Relaxed structures: I-42d CdGeAs2(101) on Pn-3m Cu2O(110)

2 cells of CdGeAs2(101) on 3 of Cu2O(110), with [010] along [1-10]; the film is strained by +0.6% and −0.2% in the plane and −0.1% along its normal. The learned potential PET-MAD placed the film on the substrate, for up to three pairs of terminations. DFT then relaxed up to 6 Å on each side of the interface, with the rest of the substrate held and the rest of the film rigid, and the same atoms of each slab alone.

The interface (40 As, 20 Cd, 96 Cu, 20 Ge and 48 O atoms), relaxed in r2SCAN+rVV10:
224
Lattice="0 5.996 0 -12.7194 0 0 0 0 64" pbc="T T F"
Cu -10.902 3.002 7.277
Cu -6.662 3.002 7.277
Cu -2.422 3.002 7.277
O -12.67 3.002 7.93
O -8.43 3.002 7.93
O -4.191 3.002 7.93
O -10.474 0.005 7.959
O -6.235 0.005 7.959
O -1.995 0.005 7.959
Cu -9.356 1.411 8.088
Cu -5.117 1.411 8.088
Cu -0.877 1.411 8.088
Cu -9.355 4.595 8.092
Cu -5.115 4.595 8.092
Cu -0.875 4.595 8.092
Cu -11.576 0.005 9.406
Cu -7.337 0.005 9.406
Cu -3.097 0.005 9.406
Cu -11.796 2.997 9.593
Cu -7.556 2.997 9.593
Cu -3.316 2.997 9.593
O -12.669 0.005 10.906
O -8.429 0.005 10.906
O -4.189 0.005 10.906
Cu -9.479 1.518 10.949
Cu -5.24 1.518 10.949
Cu -1 1.518 10.949
Cu -9.476 4.486 10.944
Cu -5.236 4.486 10.944
Cu -0.996 4.486 10.944
O -10.566 3.004 10.973
O -6.327 3.004 10.973
O -2.087 3.004 10.973
Cu -11.659 0 12.428
Cu -7.42 0 12.428
Cu -3.18 0 12.428
Cu -11.659 2.998 12.428
Cu -7.42 2.998 12.428
Cu -3.18 2.998 12.428
O -10.6 0 13.927
O -6.36 0 13.927
O -2.12 0 13.927
Cu -9.54 1.499 13.927
Cu -5.3 1.499 13.927
Cu -1.06 1.499 13.927
O -8.48 2.998 13.927
O -4.24 2.998 13.927
O 0 2.998 13.927
Cu -9.54 4.497 13.927
Cu -5.3 4.497 13.927
Cu -1.06 4.497 13.927
Cu -11.659 0 15.426
Cu -7.42 0 15.426
Cu -3.18 0 15.426
Cu -11.659 2.998 15.426
Cu -7.42 2.998 15.426
Cu -3.18 2.998 15.426
O -8.48 0 16.925
O -4.24 0 16.925
O 0 0 16.925
Cu -9.54 1.499 16.925
Cu -5.3 1.499 16.925
Cu -1.06 1.499 16.925
O -10.6 2.998 16.925
O -6.36 2.998 16.925
O -2.12 2.998 16.925
Cu -9.54 4.497 16.925
Cu -5.3 4.497 16.925
Cu -1.06 4.497 16.925
Cu -11.659 0 18.424
Cu -7.42 0 18.424
Cu -3.18 0 18.424
Cu -11.659 2.998 18.424
Cu -7.42 2.998 18.424
Cu -3.18 2.998 18.424
O -10.6 0 19.923
O -6.36 0 19.923
O -2.12 0 19.923
Cu -9.54 1.499 19.923
Cu -5.3 1.499 19.923
Cu -1.06 1.499 19.923
O -8.48 2.998 19.923
O -4.24 2.998 19.923
O 0 2.998 19.923
Cu -9.54 4.497 19.923
Cu -5.3 4.497 19.923
Cu -1.06 4.497 19.923
Cu -11.659 0 21.422
Cu -7.42 0 21.422
Cu -3.18 0 21.422
Cu -11.659 2.998 21.422
Cu -7.42 2.998 21.422
Cu -3.18 2.998 21.422
O -8.48 0 22.921
O -4.24 0 22.921
O 0 0 22.921
Cu -9.54 1.499 22.921
Cu -5.3 1.499 22.921
Cu -1.06 1.499 22.921
O -10.6 2.998 22.921
O -6.36 2.998 22.921
O -2.12 2.998 22.921
Cu -9.54 4.497 22.921
Cu -5.3 4.497 22.921
Cu -1.06 4.497 22.921
Cu -11.659 0 24.42
Cu -7.42 0 24.42
Cu -3.18 0 24.42
Cu -11.659 2.998 24.42
Cu -7.42 2.998 24.42
Cu -3.18 2.998 24.42
O -10.629 0.014 25.94
O -6.338 0.002 25.892
O -2.073 0.003 25.882
Cu -9.559 1.508 25.917
Cu -5.281 1.5 25.898
Cu -1.008 1.498 25.895
O -12.678 3.003 25.935
O -8.502 3.013 25.887
O -4.225 2.998 25.929
Cu -9.552 4.522 25.903
Cu -5.285 4.495 25.892
Cu -1.016 4.5 25.886
Cu -3.2 0.023 27.329
Cu -3.027 2.992 27.319
Cu -7.359 0.008 27.416
Cu -7.433 2.998 27.38
Cu -11.551 3.056 27.396
Cu -11.539 0.019 27.551
Cu -0.766 1.469 28.744
O -1.804 2.991 28.678
Cu -5.372 4.527 28.713
O -4.295 0.021 28.798
Cu -9.495 1.571 28.776
Cu -5.306 1.56 28.826
Cu -0.799 4.537 28.816
Cu -9.444 4.577 28.831
O -8.36 0.079 28.942
O -6.412 3.024 28.897
O -10.497 3.101 28.859
O -12.46 0.012 29.153
Cu -2.965 5.321 29.974
Cu -10.97 0.052 30.485
Cu -7.769 5.662 30.673
Cd -2.262 2.591 30.816
Cd -7.518 2.984 30.882
As -4.859 2.349 31.369
As -9.779 1.86 31.582
Ge -11.188 4.023 31.848
As -2.483 5.532 32.165
Ge -4.743 0.29 32.538
As -0.336 2.459 32.667
As -7.005 5.255 32.801
Ge -8.917 0.676 33.576
Ge -2.162 3.682 33.707
As -4.292 2.401 33.969
As -10.626 5.04 34.037
Cd -12.525 0.741 34.701
Cd -6.419 3.663 34.899
As -8.291 1.984 35.529
As -1.777 5.118 35.597
Cd -3.84 0.702 36.169
Cd -10.2 3.7 36.169
As -12.205 2.187 36.98
As -5.845 5.185 36.98
Ge -7.709 0.691 37.486
Ge -1.35 3.688 37.486
As -3.278 2.353 38.15
As -9.637 5.351 38.15
Ge -11.581 0.687 38.799
Ge -5.221 3.685 38.799
As -7.089 2.198 39.305
As -0.73 5.196 39.305
Cd -2.747 0.688 40.126
Cd -9.106 3.686 40.126
As -11.053 2.019 40.777
As -4.693 5.018 40.777
Cd -6.622 0.702 41.431
Cd -0.262 3.7 41.431
As -2.267 2.187 42.242
As -8.627 5.185 42.242
Ge -10.491 0.691 42.748
Ge -4.131 3.688 42.748
As -6.059 2.353 43.411
As -12.419 5.351 43.411
Ge -1.643 0.687 44.061
Ge -8.003 3.685 44.061
As -9.871 2.198 44.567
As -3.511 5.196 44.567
Cd -5.528 0.688 45.388
Cd -11.888 3.686 45.388
As -1.115 2.019 46.038
As -7.475 5.018 46.038
Cd -9.403 0.702 46.692
Cd -3.044 3.7 46.692
As -5.048 2.187 47.503
As -11.408 5.185 47.503
Ge -0.553 0.691 48.009
Ge -6.913 3.688 48.009
As -8.841 2.353 48.673
As -2.481 5.351 48.673
Ge -4.425 0.687 49.322
Ge -10.784 3.685 49.322
As -12.652 2.198 49.828
As -6.293 5.196 49.828
Cd -8.31 0.688 50.649
Cd -1.95 3.686 50.649
As -3.893 2.029 51.275
As -10.234 4.993 51.314
Cd -12.181 0.678 51.92
Cd -5.696 3.808 52.036
As -7.774 2.262 52.691
As -1.502 5.221 52.719
Ge -3.38 0.738 53.266
Ge -9.724 3.63 53.303
As -11.683 2.329 53.918
Ge -7.279 0.366 54.027
As -5.163 5.316 54.212
Ge -0.916 3.727 54.584
As -2.981 2.439 55.023
As -8.856 4.97 55.176
Cd -11.16 0.222 55.428
Cd -1.695 0.615 56.219
As -0.179 4.677 56.699

The strained slab of I-42d CdGeAs2(101) alone (40 As, 20 Cd and 20 Ge atoms), relaxed in r2SCAN+rVV10:
80
Lattice="0 5.996 0 -12.7194 0 0 0 0 40.32" pbc="T T F"
As -5.463 1.657 6.848
Cd -3.956 3.597 7.34
Cd -7.201 3.191 8.128
As -9.514 1.958 8.411
As -2.685 5.428 8.545
Ge -4.754 0.718 8.98
As -0.498 2.316 9.374
Ge -11.093 3.349 9.572
As -6.697 5.311 9.623
Ge -8.633 0.627 10.277
Ge -2.301 3.724 10.301
As -4.172 2.212 10.842
As -10.595 5.265 10.862
Cd -12.686 0.795 11.527
Cd -6.206 3.673 11.635
As -8.148 1.985 12.254
As -1.771 5.014 12.288
Cd -3.718 0.689 12.923
Cd -10.078 3.687 12.923
As -12.083 2.173 13.734
As -5.723 5.171 13.734
Ge -7.587 0.677 14.24
Ge -1.228 3.675 14.24
As -3.156 2.34 14.904
As -9.515 5.338 14.904
Ge -11.459 0.674 15.553
Ge -5.099 3.672 15.553
As -6.967 2.184 16.059
As -0.608 5.182 16.059
Cd -2.625 0.675 16.88
Cd -8.984 3.673 16.88
As -10.931 2.006 17.53
As -4.571 5.004 17.53
Cd -6.5 0.689 18.184
Cd -0.14 3.687 18.184
As -2.145 2.173 18.995
As -8.505 5.171 18.995
Ge -10.369 0.677 19.501
Ge -4.009 3.675 19.501
As -5.937 2.34 20.165
As -12.297 5.338 20.165
Ge -1.521 0.674 20.815
Ge -7.881 3.672 20.815
As -9.749 2.184 21.32
As -3.389 5.182 21.32
Cd -5.406 0.675 22.141
Cd -11.766 3.673 22.141
As -0.993 2.006 22.792
As -7.353 5.004 22.792
Cd -9.281 0.689 23.446
Cd -2.921 3.687 23.446
As -4.926 2.173 24.257
As -11.286 5.171 24.257
Ge -0.431 0.677 24.763
Ge -6.791 3.675 24.763
As -8.719 2.34 25.427
As -2.359 5.338 25.427
Ge -4.303 0.674 26.076
Ge -10.662 3.672 26.076
As -12.53 2.184 26.582
As -6.17 5.182 26.582
Cd -8.188 0.675 27.403
Cd -1.828 3.673 27.403
As -3.771 2.016 28.028
As -10.112 4.979 28.068
Cd -12.059 0.665 28.674
Cd -5.574 3.795 28.79
As -7.652 2.249 29.445
As -1.379 5.208 29.473
Ge -3.258 0.725 30.02
Ge -9.601 3.617 30.057
As -11.561 2.316 30.671
Ge -7.157 0.353 30.78
As -5.041 5.303 30.965
Ge -0.794 3.713 31.338
As -2.859 2.426 31.776
As -8.734 4.957 31.93
Cd -11.037 0.209 32.182
Cd -1.573 0.602 32.972
As -0.057 4.664 33.453
